Relaxed crystal structures

Sn (I-43m), relaxed in r2SCAN+rVV10:
{"group": "I-43m", "cell": {"a": 12.064}, "sites": [["Sn", "2a", 0, 0, 0], ["Sn", "8c", 0.3646, 0.3646, 0.3646], ["Sn", "12d", 0.25, 0.5, 0], ["Sn", "24g", 0.4156, 0.4156, 0.1442]]}

Sn (I4/mmm), relaxed in r2SCAN+rVV10:
{"group": "I4/mmm", "cell": {"a": 4.062, "c": 7.355}, "sites": [["Sn", "4e", 0, 0, 0.1941]]}

Sn (Cmmm), relaxed in r2SCAN+rVV10:
{"group": "Cmmm", "cell": {"a": 3.126, "b": 11.73, "c": 3.022}, "sites": [["Sn", "4i", 0, 0.1312, 0]]}

Sn (P43212), relaxed in r2SCAN+rVV10:
{"group": "P4_32_12", "cell": {"a": 6.805, "c": 7.845}, "sites": [["Sn", "4a", 0.0943, 0.0943, 0], ["Sn", "8b", 0.1762, 0.3671, 0.2709]]}

Sn (Cmcm), relaxed in r2SCAN+rVV10:
{"group": "Cmcm", "cell": {"a": 4.607, "b": 12.869, "c": 15.188}, "sites": [["Sn", "8f", 0, 0.2437, 0.5554], ["Sn", "8f", 0, 0.5709, 0.3426], ["Sn", "8f", 0, 0.0292, 0.591]]}

Sn (P6222), relaxed in r2SCAN+rVV10:
{"group": "P6_222", "cell": {"a": 5.698, "c": 3.291}, "sites": [["Sn", "3c", 0.5, 0, 0]]}

Sn (Ia-3), relaxed in PBEsol:
{"group": "Ia-3", "cell": {"a": 7.951}, "sites": [["Sn", "16c", 0.1036, 0.1036, 0.1036]]}

Sn (Ia-3), relaxed in r2SCAN+rVV10:
{"group": "Ia-3", "cell": {"a": 7.969}, "sites": [["Sn", "16c", 0.1027, 0.1027, 0.1027]]}

Sn (R-3), relaxed in PBEsol:
{"group": "R-3", "cell": {"a": 11.287, "c": 6.563}, "sites": [["Sn", "6c", 0, 0, 0.279], ["Sn", "18f", 0.2224, 0.9537, 0.2057]]}
